Relaxed structures: P63/mmc BN(0001) on P-6c2 BaTiSi3O9(0001)

14 cells of BN(0001) on 2 of BaTiSi3O9(0001), with [5-4-10] along [11-20]; the film is strained by +0.1% and +0.1% in the plane and +0.5% along its normal. The learned potential PET-MAD placed the film on the substrate, for up to three pairs of terminations. DFT then relaxed up to 6 Å on each side of the interface, with the rest of the substrate held and the rest of the film rigid, and the same atoms of each slab alone.

The interface (84 B, 8 Ba, 84 N, 72 O, 24 Si and 8 Ti atoms), relaxed in r2SCAN+rVV10:
280
Lattice="6.6303 0 0 0 11.4841 0 0 0 51.2" pbc="T T F"
O 0.814 4.383 6.624
O 3.554 8.343 6.556
O 2.045 10.373 6.591
O 0.05 8.93 6.812
O 4.035 0.844 6.977
O 1.56 1.617 7.047
O 5.469 6.7 6.963
O 3.432 3.437 7.095
Si 5.13 8.36 7.146
Si 1.844 8.667 7.087
O 1.502 6.851 7.212
Si 0.216 5.853 7.34
Si 2.491 0.216 7.357
Si 1.742 3.242 7.369
Si 4.442 2.274 7.547
O 5.651 2.464 8.487
O 4.833 9.119 8.619
O 6.265 5.265 8.749
O 2.113 8.742 8.708
O 1.713 3.599 8.922
O 2.567 11.393 8.929
Ba 3.454 5.965 9.357
Ba 0.005 11.218 9.743
Ti 3.322 9.61 9.809
Ti 0.069 3.872 9.959
O 5.024 3.901 10.895
O 4.02 8.14 10.931
O 4.236 10.914 10.936
O 0.674 2.356 10.963
O 0.936 5.13 10.991
O 1.758 9.71 11.008
Si 3.813 0.252 12.268
O 2.268 0.796 12.268
O 4.807 1.566 12.268
Si 1.627 2.313 12.268
Si 4.505 3.176 12.268
O 2.871 3.38 12.268
Si 0.498 5.994 12.268
O 5.583 6.538 12.268
O 1.492 7.308 12.268
Si 4.942 8.056 12.268
Si 1.19 8.918 12.268
O 6.186 9.122 12.268
O 0.747 2.409 13.61
O 5.028 3.89 13.61
O 0.855 5.185 13.61
O 4.062 8.151 13.61
O 1.713 9.633 13.61
O 4.171 10.927 13.61
Ba 0 0 14.714
Ti 0 3.828 14.714
Ba 3.315 5.742 14.714
Ti 3.315 9.57 14.714
O 5.883 2.409 15.818
O 1.603 3.89 15.818
O 5.775 5.185 15.818
O 2.568 8.151 15.818
O 4.918 9.633 15.818
O 2.46 10.927 15.818
Si 2.817 0.252 17.16
O 4.362 0.796 17.16
O 1.823 1.566 17.16
Si 5.003 2.313 17.16
Si 2.125 3.176 17.16
O 3.76 3.38 17.16
Si 6.132 5.994 17.16
O 1.047 6.538 17.16
O 5.138 7.308 17.16
Si 1.688 8.056 17.16
Si 5.44 8.918 17.16
O 0.445 9.122 17.16
O 5.883 2.409 18.503
O 1.603 3.89 18.503
O 5.775 5.185 18.503
O 2.568 8.151 18.503
O 4.918 9.633 18.503
O 2.46 10.927 18.503
Ba 0 0 19.607
Ti 0 3.828 19.607
Ba 3.315 5.742 19.607
Ti 3.315 9.57 19.607
O 0.741 2.333 20.625
O 4.068 8.074 20.612
O 0.938 5.126 20.727
O 1.716 9.676 20.701
O 5.109 3.923 20.786
O 4.138 10.862 20.855
O 2.845 3.358 21.84
O 1.523 7.356 21.948
Si 4.987 7.935 21.908
O 6.134 9.088 21.917
Si 1.579 2.342 22.001
Si 0.625 5.982 22.05
O 5.687 6.474 21.972
Si 1.122 8.932 21.984
Si 3.8 0.299 22.132
O 2.251 0.82 22.148
O 4.802 1.59 22.08
Si 4.449 3.203 22.06
O 4.086 8.023 23.25
O 0.68 2.57 23.293
O 1.028 5.283 23.437
O 1.552 9.616 23.394
O 4.763 3.872 23.491
O 4.158 11.082 23.585
Ti 3.277 9.455 24.086
Ti 6.362 4.205 24.471
Ba 6.541 0.64 24.709
Ba 3.343 6.033 25.008
O 5.725 5.548 25.319
O 3.197 8.846 25.626
O 6.589 2.955 25.8
B 6.574 2.821 27.351
N 5.617 1.653 27.662
N 1.38 2.493 27.748
N 0.887 0.029 27.818
B 1.838 1.149 27.843
B 4.214 1.944 27.792
N 3.741 3.322 27.814
B 2.313 3.573 27.838
B 6.086 0.319 27.872
N 3.258 0.853 27.895
N 6.098 4.144 27.927
N 1.838 4.96 27.901
B 4.702 4.407 27.95
B 0.396 5.221 27.998
B 1.364 10.153 28.03
N 5.146 10.698 27.992
B 3.72 10.973 28.027
N 4.195 5.78 28.057
B 2.772 6.048 28.099
N 6.569 6.596 28.146
B 5.153 6.874 28.134
N 2.303 7.417 28.133
B 0.878 7.688 28.131
B 3.252 8.52 28.134
N 0.412 9.061 28.073
B 5.62 9.33 28.085
N 4.675 8.24 28.152
N 2.775 9.888 28.159
N 6.098 0.26 31.239
B 3.257 0.811 31.235
N 1.836 1.083 31.222
B 5.624 1.629 31.222
N 4.203 1.905 31.215
B 1.356 2.45 31.215
N 6.567 2.723 31.224
B 3.727 3.271 31.223
N 2.306 3.542 31.221
B 6.098 4.09 31.235
N 4.676 4.363 31.242
B 1.834 4.909 31.255
N 0.415 5.185 31.263
B 4.2 5.728 31.275
N 2.779 6.005 31.278
B 6.568 6.55 31.291
N 5.147 6.822 31.3
B 2.308 7.373 31.303
N 0.886 7.644 31.307
B 4.678 8.191 31.307
N 3.258 8.465 31.311
B 0.413 9.011 31.302
N 5.623 9.289 31.299
B 2.779 9.831 31.29
N 1.358 10.107 31.286
B 5.146 10.655 31.273
N 3.725 10.925 31.268
B 0.888 11.475 31.252
B 6.079 0.232 34.544
N 3.238 0.779 34.544
B 1.817 1.052 34.544
N 5.606 1.599 34.544
B 4.185 1.873 34.544
N 1.343 2.42 34.544
B 6.553 2.693 34.544
N 3.711 3.24 34.544
B 2.291 3.513 34.544
N 6.079 4.06 34.544
B 4.659 4.334 34.544
N 1.817 4.881 34.544
B 0.396 5.154 34.544
N 4.185 5.701 34.544
B 2.764 5.974 34.544
N 6.553 6.521 34.544
B 5.132 6.795 34.544
N 2.291 7.341 34.544
B 0.87 7.615 34.544
N 4.659 8.162 34.544
B 3.238 8.435 34.544
N 0.396 8.982 34.544
B 5.606 9.255 34.544
N 2.764 9.802 34.544
B 1.343 10.076 34.544
N 5.132 10.623 34.544
B 3.711 10.896 34.544
N 0.87 11.443 34.544
N 6.079 0.232 37.795
B 3.238 0.779 37.795
N 1.817 1.052 37.795
B 5.606 1.599 37.795
N 4.185 1.873 37.795
B 1.343 2.42 37.795
N 6.553 2.693 37.795
B 3.711 3.24 37.795
N 2.291 3.513 37.795
B 6.079 4.06 37.795
N 4.659 4.334 37.795
B 1.817 4.881 37.795
N 0.396 5.154 37.795
B 4.185 5.701 37.795
N 2.764 5.974 37.795
B 6.553 6.521 37.795
N 5.132 6.795 37.795
B 2.291 7.341 37.795
N 0.87 7.615 37.795
B 4.659 8.162 37.795
N 3.238 8.435 37.795
B 0.396 8.982 37.795
N 5.606 9.255 37.795
B 2.764 9.802 37.795
N 1.343 10.076 37.795
B 5.132 10.623 37.795
N 3.711 10.896 37.795
B 0.87 11.443 37.795
B 6.073 0.222 41.156
N 3.232 0.768 41.156
B 1.811 1.042 41.156
N 5.6 1.588 41.156
B 4.179 1.862 41.156
N 1.337 2.409 41.156
B 6.547 2.682 41.156
N 3.706 3.229 41.156
B 2.284 3.503 41.156
N 6.074 4.049 41.156
B 4.652 4.323 41.156
N 1.811 4.87 41.156
B 0.39 5.143 41.156
N 4.179 5.69 41.156
B 2.758 5.964 41.156
N 6.547 6.51 41.156
B 5.126 6.784 41.156
N 2.285 7.331 41.156
B 0.864 7.604 41.156
N 4.653 8.151 41.156
B 3.232 8.425 41.156
N 0.39 8.971 41.156
B 5.6 9.245 41.156
N 2.758 9.791 41.156
B 1.337 10.065 41.156
N 5.126 10.612 41.156
B 3.705 10.885 41.156
N 0.864 11.432 41.156
N 6.07 0.224 44.505
B 3.228 0.77 44.506
N 1.808 1.044 44.505
B 5.596 1.591 44.506
N 4.176 1.864 44.505
B 1.334 2.411 44.506
N 6.544 2.685 44.505
B 3.702 3.231 44.506
N 2.281 3.505 44.505
B 6.07 4.052 44.506
N 4.649 4.325 44.505
B 1.807 4.872 44.506
N 0.387 5.146 44.505
B 4.175 5.692 44.506
N 2.755 5.966 44.505
B 6.543 6.513 44.506
N 5.123 6.786 44.505
B 2.281 7.333 44.506
N 0.86 7.606 44.505
B 4.649 8.153 44.506
N 3.228 8.427 44.505
B 0.387 8.973 44.506
N 5.596 9.247 44.505
B 2.755 9.794 44.506
N 1.334 10.067 44.505
B 5.123 10.614 44.506
N 3.702 10.887 44.505
B 0.86 11.434 44.506

The strained slab of P63/mmc BN(0001) alone (84 B and 84 N atoms), relaxed in r2SCAN+rVV10:
168
Lattice="6.6303 0 0 0 11.4841 0 0 0 30.24" pbc="T T F"
B 6.069 0.217 6.787
N 3.228 0.765 6.786
B 1.807 1.037 6.787
N 5.595 1.584 6.786
B 4.175 1.859 6.786
N 1.333 2.404 6.786
B 6.543 2.678 6.786
N 3.7 3.225 6.786
B 2.28 3.498 6.787
N 6.069 4.045 6.786
B 4.648 4.319 6.787
N 1.806 4.866 6.786
B 0.386 5.139 6.786
N 4.175 5.686 6.786
B 2.754 5.959 6.787
N 6.543 6.506 6.786
B 5.122 6.78 6.787
N 2.28 7.326 6.786
B 0.86 7.6 6.786
N 4.648 8.147 6.786
B 3.227 8.42 6.787
N 0.386 8.967 6.786
B 5.595 9.241 6.787
N 2.753 9.787 6.786
B 1.333 10.061 6.786
N 5.121 10.608 6.786
B 3.7 10.882 6.787
N 0.859 11.428 6.786
N 6.056 0.205 10.127
B 3.215 0.751 10.127
N 1.794 1.025 10.126
B 5.583 1.572 10.126
N 4.162 1.845 10.126
B 1.321 2.392 10.126
N 6.53 2.666 10.126
B 3.688 3.212 10.127
N 2.267 3.486 10.126
B 6.056 4.033 10.126
N 4.635 4.306 10.126
B 1.794 4.854 10.126
N 0.373 5.127 10.126
B 4.162 5.673 10.125
N 2.741 5.947 10.127
B 6.53 6.495 10.127
N 5.108 6.767 10.126
B 2.268 7.314 10.126
N 0.847 7.588 10.126
B 4.636 8.134 10.127
N 3.215 8.408 10.126
B 0.373 8.955 10.126
N 5.583 9.228 10.126
B 2.741 9.774 10.126
N 1.321 10.048 10.126
B 5.109 10.595 10.126
N 3.688 10.868 10.126
B 0.847 11.415 10.126
B 6.058 0.214 13.492
N 3.216 0.761 13.492
B 1.796 1.035 13.492
N 5.584 1.582 13.492
B 4.164 1.855 13.492
N 1.322 2.402 13.492
B 6.532 2.675 13.492
N 3.69 3.222 13.492
B 2.269 3.496 13.492
N 6.058 4.043 13.492
B 4.637 4.316 13.492
N 1.796 4.863 13.492
B 0.375 5.136 13.492
N 4.164 5.683 13.492
B 2.743 5.956 13.492
N 6.532 6.503 13.492
B 5.111 6.777 13.492
N 2.269 7.324 13.492
B 0.849 7.597 13.492
N 4.637 8.144 13.492
B 3.216 8.417 13.492
N 0.375 8.964 13.492
B 5.584 9.238 13.492
N 2.743 9.784 13.492
B 1.322 10.058 13.492
N 5.111 10.605 13.492
B 3.69 10.878 13.492
N 0.849 11.425 13.492
N 6.058 0.214 16.743
B 3.216 0.761 16.743
N 1.796 1.035 16.743
B 5.584 1.582 16.743
N 4.164 1.855 16.743
B 1.322 2.402 16.743
N 6.532 2.675 16.743
B 3.69 3.222 16.743
N 2.269 3.496 16.743
B 6.058 4.043 16.743
N 4.637 4.316 16.743
B 1.796 4.863 16.743
N 0.375 5.136 16.743
B 4.164 5.683 16.743
N 2.743 5.956 16.743
B 6.532 6.503 16.743
N 5.111 6.777 16.743
B 2.269 7.324 16.743
N 0.849 7.597 16.743
B 4.637 8.144 16.743
N 3.216 8.417 16.743
B 0.375 8.964 16.743
N 5.584 9.238 16.743
B 2.743 9.784 16.743
N 1.322 10.058 16.743
B 5.111 10.605 16.743
N 3.69 10.878 16.743
B 0.849 11.425 16.743
B 6.052 0.204 20.104
N 3.211 0.75 20.104
B 1.79 1.024 20.104
N 5.579 1.571 20.104
B 4.158 1.844 20.104
N 1.316 2.391 20.104
B 6.526 2.665 20.104
N 3.684 3.211 20.104
B 2.263 3.485 20.104
N 6.052 4.032 20.104
B 4.631 4.305 20.104
N 1.79 4.852 20.104
B 0.369 5.125 20.104
N 4.158 5.672 20.104
B 2.737 5.946 20.104
N 6.526 6.493 20.104
B 5.105 6.766 20.104
N 2.263 7.313 20.104
B 0.842 7.586 20.104
N 4.631 8.133 20.104
B 3.21 8.407 20.104
N 0.369 8.953 20.104
B 5.578 9.227 20.104
N 2.737 9.774 20.104
B 1.316 10.047 20.104
N 5.105 10.594 20.104
B 3.684 10.867 20.104
N 0.843 11.414 20.104
N 6.049 0.206 23.454
B 3.207 0.753 23.454
N 1.786 1.026 23.454
B 5.575 1.573 23.454
N 4.154 1.847 23.454
B 1.312 2.393 23.454
N 6.522 2.667 23.454
B 3.68 3.214 23.454
N 2.26 3.487 23.454
B 6.048 4.034 23.454
N 4.628 4.307 23.454
B 1.786 4.854 23.454
N 0.365 5.128 23.454
B 4.154 5.675 23.454
N 2.733 5.948 23.454
B 6.522 6.495 23.454
N 5.101 6.768 23.454
B 2.26 7.315 23.454
N 0.839 7.589 23.454
B 4.628 8.135 23.454
N 3.207 8.409 23.454
B 0.365 8.956 23.454
N 5.575 9.229 23.454
B 2.733 9.776 23.454
N 1.313 10.049 23.454
B 5.101 10.596 23.454
N 3.681 10.87 23.454
B 0.839 11.416 23.454

The interface (84 B, 8 Ba, 84 N, 72 O, 24 Si and 8 Ti atoms), relaxed in r2SCAN+rVV10:
280
Lattice="6.6303 0 0 0 11.4841 0 0 0 51.84" pbc="T T F"
O 3.287 9.592 6.609
O 6.511 2.586 6.706
O 5.566 5.208 6.892
Ti 6.35 3.944 7.812
Ba 0.018 0.508 7.872
Ba 3.499 5.801 7.897
Ti 3.304 9.646 8.251
O 0.952 5.213 8.864
O 4.174 11.181 8.924
O 4.8 3.751 8.962
O 4.162 8.155 9.004
O 1.562 9.628 8.958
O 0.729 2.524 9.166
Si 0.567 5.941 10.24
O 5.629 6.492 10.273
O 1.503 7.313 10.316
Si 3.819 0.321 10.393
O 2.272 0.823 10.398
Si 4.476 3.18 10.422
Si 4.982 7.986 10.401
Si 1.152 8.904 10.358
O 4.835 1.585 10.538
Si 1.607 2.352 10.466
O 6.168 9.096 10.471
O 2.867 3.378 10.608
O 0.883 5.139 11.607
O 4.175 10.841 11.622
O 5.099 3.976 11.659
O 4.054 8.08 11.7
O 1.754 9.635 11.652
O 0.744 2.346 11.822
Ba 0 0 12.799
Ti 0 3.828 12.799
Ba 3.315 5.742 12.799
Ti 3.315 9.57 12.799
O 5.883 2.409 13.903
O 1.603 3.89 13.903
O 5.775 5.185 13.903
O 2.568 8.151 13.903
O 4.918 9.633 13.903
O 2.46 10.927 13.903
Si 2.817 0.252 15.245
O 4.362 0.796 15.245
O 1.823 1.566 15.245
Si 5.003 2.313 15.245
Si 2.125 3.176 15.245
O 3.76 3.38 15.245
Si 6.132 5.994 15.245
O 1.047 6.538 15.245
O 5.138 7.308 15.245
Si 1.688 8.056 15.245
Si 5.44 8.918 15.245
O 0.445 9.122 15.245
O 5.883 2.409 16.587
O 1.603 3.89 16.587
O 5.775 5.185 16.587
O 2.568 8.151 16.587
O 4.918 9.633 16.587
O 2.46 10.927 16.587
Ba 0 0 17.692
Ti 0 3.828 17.692
Ba 3.315 5.742 17.692
Ti 3.315 9.57 17.692
O 0.747 2.409 18.796
O 5.028 3.89 18.796
O 0.855 5.185 18.796
O 4.062 8.151 18.796
O 1.713 9.633 18.796
O 4.171 10.927 18.796
Si 3.813 0.252 20.138
O 2.268 0.796 20.138
O 4.807 1.566 20.138
Si 1.627 2.313 20.138
Si 4.505 3.176 20.138
O 2.871 3.38 20.138
Si 0.498 5.994 20.138
O 5.583 6.538 20.138
O 1.492 7.308 20.138
Si 4.942 8.056 20.138
Si 1.19 8.918 20.138
O 6.186 9.122 20.138
O 0.679 2.353 21.448
O 0.939 5.129 21.417
O 1.748 9.71 21.405
O 5.034 3.892 21.512
O 4.024 8.143 21.473
O 4.241 10.915 21.465
Ti 0.077 3.868 22.451
Ti 3.312 9.618 22.586
Ba 6.626 11.249 22.674
Ba 3.482 5.955 23.06
O 1.728 3.603 23.482
O 2.57 11.374 23.46
O 6.285 5.296 23.642
O 2.113 8.716 23.677
O 4.822 9.145 23.771
O 5.665 2.503 23.971
Si 4.461 2.292 24.92
Si 2.492 0.222 25.031
Si 1.749 3.243 25.04
Si 0.224 5.869 25.062
O 1.503 6.872 25.233
Si 5.127 8.377 25.227
O 1.558 1.612 25.314
O 3.427 3.441 25.346
Si 1.833 8.666 25.296
O 4.037 0.832 25.398
O 5.466 6.722 25.413
O 0.043 8.951 25.562
O 0.811 4.399 25.761
O 3.558 8.369 25.83
O 2.033 10.373 25.792
N 2.518 0.557 28.54
B 3.938 0.827 28.533
N 0.149 1.375 28.533
B 1.569 1.648 28.532
N 4.414 2.199 28.491
B 5.838 2.472 28.546
N 2.044 3.019 28.517
B 3.465 3.296 28.537
B 6.306 0.004 28.567
N 6.306 3.838 28.588
B 1.096 4.116 28.579
N 3.939 4.659 28.589
B 5.36 4.933 28.611
N 1.572 5.479 28.634
B 2.993 5.756 28.637
N 5.837 6.298 28.633
B 0.627 6.573 28.634
N 1.1 7.942 28.619
N 5.357 8.758 28.62
B 0.148 9.036 28.613
B 4.407 9.851 28.622
N 0.622 10.401 28.621
B 2.043 10.669 28.603
N 4.883 11.219 28.563
N 3.467 7.117 28.695
B 4.884 7.39 28.651
B 2.524 8.213 28.67
N 2.99 9.581 28.677
N 6.295 0.059 31.869
B 2.506 0.606 31.867
N 3.927 0.88 31.862
B 0.137 1.426 31.863
N 1.557 1.699 31.86
B 4.399 2.247 31.864
N 5.82 2.521 31.861
B 2.03 3.067 31.867
N 3.451 3.34 31.865
B 6.294 3.888 31.87
N 1.084 4.161 31.873
B 3.926 4.707 31.878
N 5.346 4.981 31.879
B 1.559 5.529 31.883
N 2.979 5.801 31.888
B 5.82 6.349 31.887
N 0.611 6.622 31.889
B 3.453 7.169 31.891
N 4.874 7.443 31.893
B 1.085 7.989 31.892
N 2.506 8.262 31.893
B 5.348 8.81 31.888
N 0.138 9.083 31.888
B 2.979 9.629 31.883
N 4.4 9.903 31.883
B 0.612 10.45 31.877
N 2.033 10.724 31.878
B 4.874 11.27 31.871
B 6.289 0.058 35.106
N 2.5 0.605 35.106
B 3.921 0.878 35.106
N 0.132 1.425 35.106
B 1.553 1.698 35.106
N 4.395 2.245 35.106
B 5.816 2.518 35.106
N 2.027 3.065 35.106
B 3.448 3.339 35.106
N 6.289 3.886 35.106
B 1.08 4.159 35.106
N 3.921 4.706 35.106
B 5.342 4.979 35.106
N 1.553 5.526 35.106
B 2.974 5.8 35.106
N 5.816 6.346 35.106
B 0.606 6.62 35.106
N 3.448 7.167 35.106
B 4.868 7.44 35.106
N 1.08 7.987 35.106
B 2.5 8.261 35.106
N 5.342 8.807 35.106
B 0.132 9.081 35.106
N 2.974 9.628 35.106
B 4.395 9.901 35.106
N 0.606 10.448 35.106
B 2.027 10.721 35.106
N 4.868 11.268 35.106
N 6.289 0.058 38.357
B 2.5 0.605 38.357
N 3.921 0.878 38.357
B 0.132 1.425 38.357
N 1.553 1.698 38.357
B 4.395 2.245 38.357
N 5.816 2.518 38.357
B 2.027 3.065 38.357
N 3.448 3.339 38.357
B 6.289 3.886 38.357
N 1.08 4.159 38.357
B 3.921 4.706 38.357
N 5.342 4.979 38.357
B 1.553 5.526 38.357
N 2.974 5.8 38.357
B 5.816 6.346 38.357
N 0.606 6.62 38.357
B 3.448 7.167 38.357
N 4.868 7.44 38.357
B 1.08 7.987 38.357
N 2.5 8.261 38.357
B 5.342 8.807 38.357
N 0.132 9.081 38.357
B 2.974 9.628 38.357
N 4.395 9.901 38.357
B 0.606 10.448 38.357
N 2.027 10.721 38.357
B 4.868 11.268 38.357
B 6.295 0.047 41.717
N 2.506 0.594 41.718
B 3.927 0.867 41.717
N 0.138 1.414 41.718
B 1.559 1.688 41.717
N 4.401 2.234 41.718
B 5.822 2.508 41.717
N 2.033 3.054 41.718
B 3.454 3.328 41.717
N 6.295 3.875 41.718
B 1.086 4.148 41.717
N 3.927 4.695 41.718
B 5.348 4.969 41.717
N 1.559 5.515 41.718
B 2.98 5.789 41.717
N 5.821 6.336 41.718
B 0.612 6.609 41.717
N 3.453 7.156 41.718
B 4.875 7.43 41.717
N 1.085 7.976 41.718
B 2.507 8.25 41.717
N 5.348 8.797 41.718
B 0.139 9.07 41.717
N 2.98 9.617 41.718
B 4.401 9.89 41.717
N 0.612 10.437 41.718
B 2.033 10.711 41.717
N 4.874 11.258 41.718
N 6.299 0.049 45.067
B 2.51 0.596 45.068
N 3.931 0.869 45.067
B 0.142 1.416 45.068
N 1.563 1.69 45.067
B 4.404 2.236 45.068
N 5.825 2.51 45.067
B 2.036 3.057 45.068
N 3.457 3.33 45.067
B 6.299 3.877 45.068
N 1.089 4.151 45.067
B 3.931 4.697 45.068
N 5.351 4.971 45.067
B 1.563 5.518 45.068
N 2.983 5.791 45.067
B 5.825 6.338 45.068
N 0.615 6.612 45.067
B 3.457 7.158 45.068
N 4.878 7.432 45.067
B 1.089 7.979 45.068
N 2.51 8.252 45.067
B 5.351 8.799 45.068
N 0.142 9.072 45.067
B 2.984 9.619 45.068
N 4.404 9.893 45.067
B 0.616 10.439 45.068
N 2.036 10.713 45.067
B 4.878 11.26 45.068
